Relaxed structures: amorphous SiO2/HfO2 with an oxide layer of 75% Tl and 25% Sn

Each slab has the added oxide between SiO2 below and HfO2 above. Learned potentials melted, quenched and relaxed it. DFT then relaxed only its middle, for up to 12 steps.

A slab (Hf24O103Si24Sn2Tl6), relaxed in r2SCAN:
159
Lattice="10.5 0 0 0 10.5 0 0 0 29" pbc="T T F"
O 8.751 1.072 5.117
O 0.899 1.515 5.234
O 9.747 3.645 5.324
O 7.981 8.925 5.394
O 6.188 0.344 5.595
O 3.649 1.097 5.649
O 9.071 6.394 5.601
Si 9.928 2.061 5.705
Si 7.746 10.481 5.834
O 7.373 4.471 5.973
Si 8.949 4.845 6.106
Si 2.13 1.106 6.232
Si 8.864 7.868 6.276
Si 5.07 1.144 6.447
O 10.311 8.581 6.355
O 5.533 2.681 6.613
O 1.906 10.106 6.809
Si 6.373 3.944 7.124
O 9.815 1.931 7.333
O 8.029 0.079 7.44
O 2.064 2.247 7.365
O 5.334 5.141 7.465
Si 0.784 9.171 7.492
O 9.45 4.824 7.663
O 8.181 7.773 7.761
O 4.922 0.519 7.947
O 1.421 7.861 8.178
Si 9.256 0.728 8.272
O 7.304 3.575 8.417
O 10.433 10.126 8.504
O 3.167 4.187 8.614
Si 4.35 5.271 8.733
Si 2.384 2.801 8.829
O 3.718 6.763 8.813
Si 8.524 4.511 8.967
Si 8.057 7.476 9.346
Si 2.28 7.255 9.376
Si 4.61 0.856 9.492
O 7.936 5.894 9.514
O 3.235 1.686 9.614
O 8.738 1.24 9.694
O 1.083 3.014 9.725
O 5.259 4.947 10.018
O 9.354 8.095 10.138
O 5.745 1.79 10.172
O 1.619 5.999 10.17
O 6.756 7.992 10.196
O 9.294 3.954 10.255
O 4.465 10.029 10.399
O 2.326 8.42 10.486
Si 0.13 3.384 10.958
Si 8.82 1.223 11.315
Si 5.078 4.94 11.623
Si 1.993 5.54 11.703
Si 9.324 8.673 11.669
Si 5.949 2.026 11.77
O 10.145 2.057 11.761
O 3.476 4.96 11.835
Si 6.597 7.673 11.812
O 8.854 10.198 11.779
O 7.53 1.857 12.04
O 0.864 4.406 11.996
Si 4.509 9.921 12.026
Si 1.923 8.415 12.051
O 5.592 3.531 12.224
O 5.93 6.224 12.153
O 0.337 8.726 12.27
O 8.136 7.801 12.407
O 5.604 8.797 12.421
O 5.021 0.898 12.536
O 2.002 6.883 12.631
O 3.038 9.463 12.637
O 3.951 4.806 14.842
Tl 0.322 7.324 15.341
Tl 7.616 0.551 15.475
Tl 0.737 0.387 15.601
Tl 0.471 3.873 15.729
Tl 4.321 9.866 15.799
Tl 7.442 4.516 15.902
Sn 4.087 6.297 16.139
O 9.463 1.916 16.199
O 5.649 2.162 16.238
O 2.483 7.495 16.166
O 5.648 7.5 16.185
O 2.476 2.206 16.331
Hf 4.14 3.383 16.263
O 5.372 4.981 17.252
O 3.003 5.283 17.659
O 4.323 0.263 18.04
O 0.656 0.63 18.033
O 7.597 0.618 18.018
O 7.583 3.131 18.028
O 0.382 5.914 18.038
O 0.444 8.424 17.954
O 7.778 8.425 17.974
O 0.567 3.183 18.052
O 7.803 5.887 18.079
Hf 6.133 7.203 18.204
Hf 9.318 1.994 18.277
O 4.06 2.87 18.269
Hf 2.126 7.172 18.303
O 4.112 7.782 18.336
Hf 5.91 1.865 18.414
Sn 2.22 1.959 18.425
Hf 9.349 7.234 18.577
Hf 4.064 4.593 19.492
Hf 7.548 4.507 19.597
Hf 0.581 4.567 19.602
Hf 4.142 9.566 19.612
Hf 0.586 9.815 19.587
Hf 7.644 9.819 19.586
O 5.982 8.636 19.721
O 2.262 8.68 19.735
O 5.83 3.399 19.823
O 9.325 3.457 19.792
O 2.317 3.458 19.869
O 5.799 5.938 19.905
O 2.38 0.671 19.998
O 9.367 0.717 19.968
O 2.331 5.984 20.021
O 9.37 8.677 19.984
O 5.92 0.651 20.061
O 9.358 5.959 20.123
O 0.609 4.816 21.702
O 4.101 4.808 21.699
O 7.602 4.809 21.697
O 0.602 10.065 21.697
O 4.103 10.06 21.695
O 7.607 10.058 21.695
O 0.604 2.093 21.888
O 4.104 2.086 21.892
O 7.606 2.085 21.891
O 0.606 7.341 21.891
O 4.104 7.335 21.894
O 7.606 7.335 21.892
Hf 2.352 0.974 22.177
Hf 5.854 0.972 22.179
Hf 9.356 0.973 22.181
Hf 2.354 6.222 22.186
Hf 5.854 6.222 22.183
Hf 9.356 6.224 22.181
Hf 0.605 3.559 23.283
Hf 4.104 3.557 23.283
Hf 7.605 3.557 23.281
Hf 0.605 8.811 23.281
Hf 4.105 8.809 23.279
Hf 7.606 8.808 23.28
O 2.353 10.103 23.65
O 2.353 2.409 23.706
O 5.855 2.409 23.705
O 9.356 2.41 23.709
O 2.355 4.852 23.662
O 5.853 4.85 23.655
O 9.352 4.851 23.653
O 2.355 7.662 23.709
O 5.855 7.66 23.706
O 9.356 7.66 23.708
O 5.854 10.101 23.652
O 9.353 10.101 23.656

A slab (Hf24O103Si24Sn2Tl6), relaxed in r2SCAN:
159
Lattice="10.5 0 0 0 10.5 0 0 0 30" pbc="T T F"
O 8.5 3.417 5.248
O 6.526 1.433 5.766
Si 7.221 2.867 6.168
O 3.839 0.305 6.336
O 5.876 3.805 6.38
Si 9.366 3.855 6.637
Si 5.399 0.698 6.733
O 9.153 5.465 6.79
O 0.466 3.497 6.857
O 6.089 9.77 7
O 1.533 9.385 7.187
Si 2.679 0.043 7.484
O 8.234 2.994 7.52
O 3.312 3.668 7.481
O 7.688 7.738 7.578
O 1.906 1.447 7.716
Si 4.943 3.433 7.691
Si 1.785 3.06 7.782
O 5.182 1.82 7.923
Si 8.811 6.591 7.911
O 10.291 7.312 8.103
Si 6.584 8.789 8.168
Si 1.046 8.331 8.366
O 2.461 7.602 8.809
O 5.242 8.067 8.79
O 3.459 9.999 8.83
O 5.672 4.279 8.871
O 8.081 5.749 9.108
O 7.314 9.8 9.217
O 1.367 3.552 9.279
Si 3.756 8.474 9.362
O 0.505 9.265 9.58
Si 6.843 4.934 9.792
O 7.699 4.008 10.822
O 5.86 5.782 10.784
Si 1.483 3.433 10.892
Si 7.455 9.753 10.859
O 3.84 8.394 10.974
Si 10.495 8.986 11.065
O 8.918 9.199 11.21
O 2.975 2.944 11.288
O 0.228 7.396 11.297
O 6.446 8.597 11.403
O 0.474 2.311 11.55
O 1.311 4.939 11.493
O 7.25 0.684 11.618
O 0.792 10.105 11.933
Si 5.013 8.322 12.106
Si 0.436 6.093 12.232
Si 8.183 4.366 12.342
Si 5.59 5.452 12.347
O 9.529 5.273 12.492
Si 0.365 1.026 12.594
O 4.807 4.058 12.705
Si 3.63 2.901 12.769
O 4.898 6.842 12.857
Si 7.866 1.315 13.028
O 9.381 0.752 13.11
O 3.893 1.335 13.12
O 8.144 2.934 13.053
O 7.039 5.296 13.058
O 4.92 9.457 13.224
O 1.147 6.762 13.535
O 2.505 9.27 13.843
O 1.25 1.361 13.913
O 2.635 3.519 13.928
Si 3.771 10.363 13.955
O 7.086 0.909 14.35
Si 1.657 8.03 14.538
Si 1.526 2.686 14.823
O 0.292 8.628 15.202
O 0.192 3.474 15.256
Tl 7.617 9.253 15.397
O 4.1 0.179 15.471
Tl 4.069 5.574 15.537
Tl 9.273 6.031 15.471
O 2.542 7.28 15.651
Tl 8.031 2.215 16.27
O 2.142 2.422 16.312
Tl 4.598 2.232 16.519
Tl 4.318 8.659 16.793
Sn 0.194 9.055 17.184
O 9.296 10.483 17.269
Hf 0.472 3.168 17.387
O 2.033 9.826 17.463
O 9.615 4.574 17.571
O 9.544 7.446 17.553
O 0.191 1.77 18.792
O 1.425 4.004 18.872
O 4.066 1.518 19.013
Hf 9.11 5.975 18.971
O 7.272 6.948 19.036
O 7.441 1.652 19.087
O 3.997 6.818 19.121
O 7.4 4.461 19.176
O 4.148 9.571 19.227
O 7.391 9.655 19.216
Hf 2.393 0.171 19.293
O 4.12 4.329 19.251
O 0.676 6.558 19.33
O 0.371 9.527 19.295
Hf 9.115 0.35 19.401
Hf 5.789 0.432 19.631
Sn 2.423 5.612 19.645
Hf 5.768 5.642 19.643
Hf 7.591 3.077 20.63
O 2.178 1.777 20.678
Hf 3.959 2.899 20.666
Hf 0.493 2.98 20.655
O 9.195 7.125 20.746
Hf 4.023 8.207 20.746
Hf 7.486 8.254 20.679
Hf 0.499 8.1 20.758
O 9.288 1.82 20.876
O 9.408 4.361 20.916
O 5.748 1.884 20.978
O 5.744 7.094 21.047
O 2.336 7.085 21.101
O 2.292 9.589 21.053
O 9.179 9.624 21.147
O 2.263 4.303 21.21
O 5.809 4.369 21.202
O 5.756 9.642 21.2
O 0.524 3.218 22.818
O 4.021 3.21 22.819
O 7.518 3.214 22.822
O 0.522 8.467 22.819
O 4.023 8.462 22.81
O 7.522 8.465 22.815
O 0.524 0.494 23.005
O 4.024 0.488 23.013
O 7.524 0.493 23.008
O 0.521 5.744 23.016
O 4.022 5.736 23.006
O 7.524 5.74 23.009
Hf 2.269 4.625 23.301
Hf 5.772 4.621 23.3
Hf 9.273 4.628 23.303
Hf 2.273 9.876 23.297
Hf 5.774 9.875 23.297
Hf 9.274 9.877 23.297
Hf 0.524 1.961 24.399
Hf 4.023 1.959 24.404
Hf 7.524 1.959 24.403
Hf 0.523 7.214 24.404
Hf 4.024 7.209 24.394
Hf 7.523 7.212 24.398
O 2.271 0.81 24.826
O 5.776 0.812 24.825
O 9.274 0.811 24.825
O 2.269 3.253 24.776
O 5.768 3.254 24.779
O 9.275 3.252 24.773
O 2.275 6.063 24.827
O 5.773 6.063 24.821
O 9.271 6.064 24.832
O 2.275 8.504 24.77
O 5.772 8.504 24.768
O 9.272 8.506 24.771

A slab (Hf24O103Si24Sn2Tl6), relaxed in r2SCAN:
159
Lattice="10.5 0 0 0 10.5 0 0 0 29" pbc="T T F"
O 1.021 2.878 5.229
O 8.848 3.365 5.209
O 9.662 0.844 5.359
O 3.728 3.622 5.394
O 1.872 5.429 5.416
O 8.555 5.945 5.439
O 8.934 8.699 5.356
O 5.6 1.878 5.697
Si 10.038 2.383 5.749
O 6.349 4.383 5.691
Si 2.183 3.877 5.824
Si 7.954 4.515 5.955
O 3.03 7.819 6.043
Si 5.149 3.364 6.143
Si 8.817 10.15 6.091
Si 9.135 7.288 6.158
O 4.617 9.996 6.212
O 7.244 10.468 6.208
O 0.26 7.228 6.335
Si 1.817 6.752 6.371
Si 5.798 0.552 6.588
Si 4.233 8.568 6.878
O 5.679 7.827 7.073
O 10.024 2.492 7.377
O 2.139 3.711 7.445
O 8.223 7.359 7.517
O 8.171 4.303 7.571
O 9.385 9.998 7.592
O 4.959 3.397 7.77
O 2.187 6.271 7.882
O 5.723 0.973 8.17
Si 6.803 7.678 8.242
Si 9.48 3.697 8.319
O 0.044 4.913 8.421
O 3.749 8.803 8.392
O 1.15 9.013 8.39
Si 1.66 4.864 8.478
Si 5.417 2.378 8.943
Si 10.202 9.527 8.874
O 6.255 6.462 9.181
O 7.069 8.903 9.324
Si 2.485 9.085 9.339
O 9.526 8.28 9.74
O 6.721 2.872 9.793
O 9.438 3.092 9.795
O 10.089 0.249 9.912
O 2.222 4.655 9.95
O 2.498 0.06 9.993
O 4.23 2.319 10.045
O 2.425 8.027 10.547
Si 8.129 8.55 10.543
Si 6.091 6.463 10.794
O 1.077 2.143 11.008
Si 1.927 0.801 11.321
Si 9.987 2.936 11.322
Si 6.831 3.49 11.304
O 4.698 7.049 11.332
O 7.392 7.331 11.338
O 6.195 4.974 11.35
Si 9.859 0.122 11.521
Si 1.987 4.578 11.544
Si 4.141 2.449 11.666
O 8.58 9.617 11.705
Si 3.173 7.361 11.819
O 8.323 3.624 11.919
O 0.396 4.245 11.891
O 9.438 1.558 12.128
O 3.223 3.703 12.139
O 0.859 10.282 12.101
O 3.285 1.156 12.187
O 5.698 2.613 12.186
O 2.261 6.048 12.18
Tl 9.448 6.098 13.06
O 3.219 8.256 13.145
Tl 7.957 2.305 14.341
O 9.753 3.987 14.701
O 0.421 8.097 14.732
Hf 2.378 8.278 14.958
Tl 0.192 1.007 15.54
Tl 4.891 0.706 15.684
Tl 4.864 5.238 15.669
O 2.756 9.902 15.943
O 2.954 6.752 15.978
O 8.831 6.613 16.2
O 8.668 9.928 16.247
Sn 10.037 5.024 16.258
Sn 9.835 8.369 16.356
Tl 2.448 2.997 17.137
O 1.006 5.322 17.492
O 1.065 8.326 17.577
O 1.069 0.887 17.706
O 3.88 1.051 17.869
O 6.544 1.364 17.877
O 9.109 4.521 17.941
O 3.869 5.019 17.886
O 6.592 8.256 17.933
O 6.602 4.766 17.953
O 9.023 1.423 18.072
Hf 2.615 6.586 18.125
O 3.724 8.306 18.089
O 9.05 8.252 18.23
Hf 2.544 10.045 18.152
Hf 7.8 10.136 18.275
Hf 7.658 6.552 18.393
Hf 7.699 2.997 18.49
O 1.033 3.089 19.315
Hf 0.015 1.31 19.442
Hf 5.07 1.321 19.508
Hf 5.058 4.741 19.528
Hf 0.013 4.758 19.538
Hf 5.175 8.33 19.52
Hf 0.038 8.297 19.606
O 1.13 6.561 19.655
O 1.149 9.962 19.737
O 6.308 10.078 19.682
O 6.275 6.538 19.797
O 6.331 3.023 19.871
O 9.023 6.407 19.924
O 9.066 10.085 19.919
O 3.867 3.044 19.961
O 9.064 3.095 20.019
O 3.771 6.515 19.954
O 3.79 10.071 19.964
O 4.952 1.291 21.642
O 10.199 1.288 21.622
O 4.95 4.79 21.641
O 10.2 4.784 21.626
O 4.952 8.285 21.64
O 10.2 8.289 21.624
O 2.424 1.288 21.829
O 7.671 1.285 21.825
O 2.425 4.784 21.831
O 7.67 4.786 21.819
O 2.426 8.289 21.83
O 7.671 8.284 21.816
Hf 3.542 3.035 22.127
Hf 8.788 3.036 22.104
Hf 3.543 6.537 22.124
Hf 8.79 6.535 22.104
Hf 3.54 10.038 22.123
Hf 8.788 10.035 22.103
Hf 0.947 1.285 23.212
Hf 6.207 1.284 23.223
Hf 0.951 4.783 23.214
Hf 6.207 4.785 23.22
Hf 0.951 8.286 23.211
Hf 6.209 8.283 23.219
O 2.099 3.033 23.648
O 4.913 3.039 23.6
O 7.355 3.036 23.637
O 10.157 3.035 23.579
O 2.098 6.535 23.64
O 4.911 6.537 23.6
O 7.356 6.535 23.635
O 10.158 6.536 23.578
O 2.096 10.036 23.644
O 4.911 10.038 23.595
O 7.355 10.029 23.637
O 10.155 10.041 23.577

A slab (Hf24O103Si24Sn2Tl6), relaxed in r2SCAN:
159
Lattice="10.5 0 0 0 10.5 0 0 0 30" pbc="T T F"
O 0.058 4.29 5.507
O 0.013 8.662 5.499
O 9.067 2.102 5.615
O 8.322 10.027 5.577
O 1.52 6.485 5.749
O 8.272 7.332 5.772
O 2.578 8.879 5.838
O 6.614 1.457 5.896
O 2.605 4.09 5.872
O 8.034 4.657 5.969
Si 9.034 8.709 6.148
Si 9.26 3.594 6.176
Si 1.323 4.971 6.246
Si 1.286 8.006 6.227
Si 8.101 0.973 6.251
O 4.821 10.1 6.262
O 4.25 2.17 6.356
O 4.728 7.453 6.393
O 4.949 4.838 6.694
Si 3.943 8.838 6.689
Si 5.319 1.043 6.752
Si 3.852 3.66 6.784
Si 8.076 6.075 6.776
Si 5.199 6.271 7.399
O 6.773 6.34 7.66
O 9.481 3.463 7.793
O 1.049 8.034 7.839
O 9.126 8.83 7.773
O 8.233 0.871 7.874
O 1.112 4.947 7.874
O 9.29 6.03 7.857
O 5.707 0.946 8.342
O 3.523 3.583 8.344
O 3.565 8.89 8.268
Si 10.117 4.784 8.497
O 4.507 6.543 8.846
Si 10.39 8.672 8.775
Si 7.152 0.854 9.093
O 1.491 1.993 9.121
O 0.369 10.111 9.342
Si 3.925 7.935 9.53
Si 2.745 2.94 9.561
O 7.247 10.001 9.966
Si 0.76 0.946 10.135
O 7.408 2.103 10.097
O 9.983 4.721 10.07
O 10.072 7.751 10.055
O 2.194 4.177 10.45
O 3.743 2.055 10.49
O 2.726 7.495 10.511
O 4.963 8.751 10.457
O 9.945 1.699 10.682
O 7.212 7.41 10.689
Si 6.541 8.814 10.847
Tl 6.148 5.399 11.006
Si 8.511 2.068 11.291
O 1.75 0.667 11.401
Si 9.668 4.731 11.651
Si 9.89 7.659 11.66
Si 3.089 1.504 11.896
O 8.537 3.584 11.932
Si 2.039 4.248 12.057
O 9.206 6.217 12.072
Si 2.45 7.245 12.11
O 0.879 7.59 12.327
O 9.178 8.976 12.264
O 8.148 0.997 12.426
O 0.477 4.311 12.475
O 2.716 5.653 12.498
O 6.611 9.359 12.461
O 2.629 2.884 12.668
O 4.09 0.672 12.771
Si 8.091 9.957 13.021
O 3.413 8.017 13.101
Tl 4.666 9.517 13.908
O 8.311 10.036 14.572
O 0.684 1.627 14.88
Tl 8.857 2.451 14.955
Tl 0.202 9.707 15.141
O 3.657 3.207 15.169
Tl 3.66 5.788 15.377
Hf 1.907 2.555 15.994
O 6.095 1.143 16.283
O 1.339 4.436 16.34
O 6.55 4.103 16.421
Hf 5.101 2.9 16.452
Sn 4.747 10.105 16.67
O 3.215 0.961 16.795
Tl 7.602 7.554 17.007
O 0.97 2.022 17.866
O 3.439 3.512 17.861
O 8.669 5.63 18.025
O 6.078 9.832 18.058
Sn 1.767 4.847 18.23
O 5.846 6.004 18.154
O 3.209 6.373 18.172
O 0.91 9.431 18.23
Hf 7.219 1.1 18.251
O 5.695 2.512 18.425
O 8.369 2.781 18.4
Hf 7.155 4.521 18.441
O 0.682 6.524 18.437
O 3.573 9.464 18.499
Hf 2.051 0.531 18.586
O 9.05 0.438 18.71
Hf 2.053 7.882 18.97
O 8.799 8.012 19.16
O 0.223 4.179 19.35
Hf 10.032 2.313 19.546
Hf 4.213 3.099 19.66
Hf 4.722 6.278 19.75
Hf 9.574 6.212 19.789
Hf 9.863 9.465 19.849
O 5.803 7.898 19.957
Hf 5.212 9.668 20.011
O 6.587 0.746 20.13
O 3.2 1.461 20.05
O 0.779 0.605 20.213
O 5.63 4.387 20.19
O 2.891 4.593 20.181
O 8.079 4.845 20.417
O 0.673 8.058 20.486
O 3.142 7.46 20.613
O 8.861 2.07 21.242
O 0.867 2.666 21.501
O 3.844 10.12 21.507
O 0.535 5.801 21.581
O 8.831 6.959 21.681
O 9.004 9.789 21.737
O 5.415 6.173 21.797
O 6.319 9.547 21.878
Hf 1.922 4.342 22.043
Hf 7.348 0.893 22.146
Hf 2.208 0.996 22.078
Hf 6.906 4.654 22.064
O 6.212 2.732 22.219
Hf 1.814 7.603 22.3
O 1.356 9.572 22.415
O 3.235 2.892 22.57
Hf 7.486 8.076 22.826
Hf 9.906 2.578 22.989
O 2.85 5.798 23.049
O 8.54 4.073 23.11
Hf 9.695 5.886 23.206
Hf 4.694 9.712 23.281
Hf 10.079 9.856 23.447
O 7.416 6.149 23.512
O 3.398 8.126 23.507
O 0.727 1.128 23.599
O 0.502 4.266 23.631
Hf 4.704 6.386 23.612
O 8.728 1.034 23.654
Hf 4.821 2.483 23.652
O 0.278 7.545 23.692
O 3.499 0.775 23.811
O 6.012 0.793 23.772
O 5.783 8.099 24.045
O 5.152 4.433 24.126
O 8.545 8.834 24.219

A slab (Hf24O103Si24Sn2Tl6), relaxed in r2SCAN:
159
Lattice="10.5 0 0 0 10.5 0 0 0 29" pbc="T T F"
O 4.976 3.59 5.287
O 7.311 4.863 5.339
O 5.118 6.359 5.348
O 6.064 8.851 5.4
O 5.819 0.955 5.489
O 8.28 0.032 5.62
O 8.697 2.614 5.593
O 0.345 1.408 5.666
O 3.318 1.573 5.766
Si 5.746 4.946 5.804
Si 4.845 2.131 6.039
O 3.46 8.271 6.003
Si 6.719 10.214 6.024
O 9.864 5.05 6.097
Si 5.002 7.804 6.077
Si 9.296 1.217 6.17
Si 8.514 4.124 6.151
Si 1.825 1.175 6.344
O 1.703 10.051 6.349
O 1.164 7.209 6.555
Si 2.095 8.552 6.829
Si 0.31 5.913 7.129
O 5.679 4.941 7.436
O 5.481 2.404 7.55
O 1.847 2.175 7.632
O 7.958 3.794 7.648
O 5.318 7.782 7.677
O 6.62 9.999 7.662
O 9.252 0.925 7.799
O 1.253 4.799 7.861
Si 6.4 3.652 8.12
O 9.771 6.56 8.154
O 2.117 8.838 8.428
Si 1.799 3.466 8.61
Si 5.643 9.071 8.611
O 8.858 8.914 8.828
O 4.357 10.012 8.929
Si 8.959 0.022 9.128
O 3.248 3.925 9.303
Si 9.366 7.488 9.4
Si 2.91 9.709 9.502
O 2.214 0.615 9.713
O 6.559 3.604 9.683
O 7.736 0.629 10.03
O 1.025 2.891 9.959
O 10.214 0.067 10.167
O 5.745 8.455 10.158
O 8.172 6.834 10.281
O 0.179 7.644 10.354
Si 1.865 1.728 10.789
Si 3.531 3.895 10.929
O 3.121 8.926 10.865
Si 6.522 3.757 11.263
Si 4.567 8.29 11.346
O 3.214 2.372 11.393
O 4.997 4.2 11.534
O 4.123 6.736 11.561
Si 7.604 0.887 11.66
O 2.478 4.84 11.727
Si 10.334 0.178 11.778
O 6.837 2.307 11.908
O 7.596 4.834 11.852
Si 7.976 6.458 11.864
Si 0.236 7.675 11.973
O 1.135 1.086 12.075
O 9.12 1.121 12.282
O 7.091 10.131 12.423
Si 2.952 6.186 12.543
O 9.514 6.7 12.468
O 10.457 9.214 12.462
O 1.597 7.111 12.604
O 6.931 7.22 12.76
O 4.756 8.925 12.789
Tl 10.353 4.05 12.954
Sn 6.435 8.902 13.876
O 3.414 5.816 14.03
Tl 4.105 2.282 14.499
Tl 7.341 3.601 14.774
O 9.17 5.238 14.764
O 5.526 0 14.859
O 8.196 8.641 14.899
O 5.304 7.872 15.415
Tl 9.296 0.327 15.532
O 2.628 0.606 15.548
Hf 8.951 6.913 15.647
O 2.695 8.027 15.816
Sn 3.996 9.596 15.778
Hf 4.098 6.29 15.869
Tl 1.25 4.295 16.145
O 5.38 4.674 16.099
O 7.36 6.475 16.589
O 10.31 6.848 17.181
Tl 6.434 1.455 17.345
O 3.181 2.635 17.317
Hf 1.871 1.075 17.428
O 0.283 2.384 17.367
O 2.582 6.09 17.376
O 5.376 9.642 17.496
O 0.378 9.822 17.48
Hf 1.636 8.038 17.636
O 2.903 9.727 17.61
Hf 6.533 4.893 17.801
O 5.035 6.524 17.809
O 8.1 3.706 17.875
Hf 6.508 7.999 17.925
O 8.313 8.674 18.24
O 8.423 1.001 18.552
Hf 9.568 2.703 18.92
O 7.501 6.261 19.016
Hf 9.455 6.398 19.12
Hf 9.604 9.954 19.09
Hf 3.799 2.777 19.222
Hf 3.637 6.052 19.239
Hf 4.16 9.868 19.216
O 2.765 1.019 19.293
O 2.821 7.923 19.278
O 5.304 4.397 19.387
O 10.281 4.629 19.497
O 5.296 1.094 19.593
O 2.684 4.384 19.554
O 0.118 8.037 19.586
O 0.194 1.101 19.684
O 5.54 8.281 19.679
O 4.203 2.823 21.28
O 9.454 2.819 21.279
O 4.205 6.316 21.275
O 9.453 6.321 21.275
O 4.203 9.832 21.272
O 9.451 9.831 21.271
O 1.478 2.821 21.479
O 6.729 2.818 21.469
O 1.476 6.318 21.472
O 6.727 6.314 21.476
O 1.476 9.822 21.469
O 6.725 9.817 21.472
Hf 0.36 1.071 21.764
Hf 5.61 1.068 21.761
Hf 0.362 4.567 21.767
Hf 5.61 4.564 21.766
Hf 0.363 8.071 21.759
Hf 5.616 8.066 21.762
Hf 2.947 2.819 22.866
Hf 8.193 2.815 22.862
Hf 2.948 6.318 22.858
Hf 8.198 6.315 22.86
Hf 2.947 9.823 22.856
Hf 8.198 9.819 22.858
O 4.236 1.071 23.235
O 9.485 1.067 23.236
O 4.238 4.57 23.238
O 9.486 4.57 23.235
O 4.24 8.072 23.228
O 9.49 8.072 23.228
O 1.794 1.068 23.29
O 7.043 1.068 23.287
O 1.797 4.572 23.293
O 7.046 4.563 23.291
O 1.801 8.07 23.281
O 7.051 8.066 23.287

A slab (Hf24O103Si24Sn2Tl6), relaxed in r2SCAN:
159
Lattice="10.5 0 0 0 10.5 0 0 0 30" pbc="T T F"
O 4.485 0.013 5.205
O 4.401 7.62 5.268
O 4.502 2.638 5.752
O 2.312 8.982 5.846
Si 3.951 9.093 5.804
O 3.802 5.15 5.947
Si 5.057 1.201 6.202
O 6.688 1.162 6.367
Si 4.222 6.594 6.549
O 2.048 3.235 6.58
Si 3.596 3.694 6.596
O 0.42 6.954 6.982
Si 1.615 8.083 7.055
O 10.227 4.294 7.205
O 8.996 0.065 7.254
O 5.656 6.439 7.291
O 4.698 9.013 7.268
O 8.428 6.353 7.481
O 2.917 7.122 7.464
Si 7.608 0.792 7.683
O 4.47 0.941 7.72
Si 0.862 3.185 7.68
Si 9.959 5.845 7.721
O 0.477 1.61 7.863
O 0.916 9.347 7.856
Si 10.395 0.1 8.117
O 4.059 3.789 8.143
Si 6.963 6.134 8.183
Si 5.059 10.08 8.416
O 6.933 4.547 8.474
O 8.03 2.126 8.555
O 6.671 10.283 8.582
O 1.39 3.783 9.107
O 10.203 5.76 9.299
Si 7.197 3.232 9.354
Si 4.341 3.236 9.622
O 7.049 6.977 9.575
O 9.869 10.396 9.644
O 5.791 2.502 9.675
O 4.479 9.88 9.925
O 3.195 2.191 10.009
Si 0.82 4.917 10.142
Tl 3.897 6.925 10.171
O 7.998 3.58 10.69
O 9.524 7.821 10.673
O 4.494 4.37 10.792
O 1.943 5.811 10.751
Si 7.875 7.578 10.825
Si 9.321 9.45 10.809
O 7.672 9.22 10.939
O 2.384 8.801 11.157
O 10.484 4.182 11.338
O 1.015 1.557 11.39
Si 3.65 9.71 11.409
Si 2.563 1.98 11.478
Si 9.107 3.573 11.851
O 3.372 0.717 12.033
O 7.55 6.754 12.163
O 9.877 10.051 12.186
Tl 6.296 0.876 12.281
O 2.814 3.292 12.404
Si 4.289 4.075 12.424
Si 0.005 1.006 12.518
O 9.283 2.088 12.493
Tl 1.225 7.178 12.72
O 4.577 9.266 12.681
O 5.385 3.134 13.05
O 8.507 4.445 13.053
O 4.192 5.535 13.204
Si 7.947 5.904 13.496
O 0.69 0.844 13.94
O 6.589 5.519 14.3
O 9.109 6.525 14.405
Si 5.08 6.113 14.479
O 5.167 7.696 14.622
Hf 4.069 9.506 14.698
Tl 7.259 2.824 14.821
O 1.935 8.942 14.752
Si 1.391 10.45 15.16
O 2.858 0.653 15.291
Tl 2.462 3.115 15.316
Tl 8.425 9.743 15.54
O 5.477 0.127 15.589
O 4.353 5.578 15.856
O 0.267 0.061 16.307
O 7.372 7.306 16.265
O 0.69 5.862 16.417
Sn 9.124 6.385 16.416
O 3.817 8.394 16.548
Sn 2.479 6.823 16.586
Hf 5.824 8.103 17.14
Hf 5.75 1.262 17.34
O 6.428 3.382 17.256
O 9.635 8.039 17.331
O 8.564 1.556 17.427
O 4.075 2.715 17.471
O 9.164 4.691 17.575
O 1.177 2.618 17.68
O 2.707 5.168 17.727
Hf 4.788 4.64 17.862
O 6.629 9.805 17.852
Hf 10.364 0.995 18.111
O 1.84 7.896 18.107
O 1.932 0.217 18.249
O 5.915 6.317 18.158
Hf 0.746 4.552 18.274
O 4.367 0.429 18.492
Hf 7.949 3.17 18.68
Hf 2.824 1.933 18.94
O 4.842 8.397 19.007
Hf 0.02 8.076 19.074
Hf 2.996 9.296 19.154
O 6.638 1.508 19.278
O 9.819 2.727 19.541
O 9.981 10.069 19.515
O 0.217 6.026 19.591
O 4.328 5.115 19.787
O 1.808 3.766 19.914
Hf 5.96 10.171 19.921
O 6.836 3.923 20.09
Hf 5.525 6.788 20.23
O 1.552 8.652 20.401
O 1.668 1.167 20.523
O 4.137 2.499 20.512
O 6.857 8.524 20.605
O 4.079 10.202 20.809
O 9.491 7.86 20.863
Hf 0.48 2.664 21.312
Hf 3.215 4.388 21.424
O 4.167 7.459 21.411
Hf 5.912 2.685 21.575
Hf 0.141 6.249 21.731
Hf 0.046 9.654 21.68
O 6.691 0.598 21.832
O 6.677 6.276 21.782
O 2.146 5.969 21.977
Hf 3.05 0.878 22.212
O 10.239 4.302 22.259
Hf 7.912 7.921 22.294
O 10.198 1.134 22.355
O 2.297 2.806 22.385
O 4.931 4.43 22.486
O 1.764 9.933 22.516
O 7.719 3.009 22.55
O 0.678 7.844 22.764
Hf 2.769 8.002 22.767
O 8.854 9.6 22.911
O 4.766 1.62 23.036
O 8.975 6.343 23
Hf 5.805 10.185 23.45
Hf 8.488 1.259 23.47
Hf 5.573 6.143 23.509
O 3.886 9.734 23.468
O 6.371 8.213 23.62
Hf 8.612 4.386 23.685
O 3.819 6.874 24.012
O 6.958 5.144 24.484
O 7.045 0.566 24.64
O 9.21 2.73 24.589
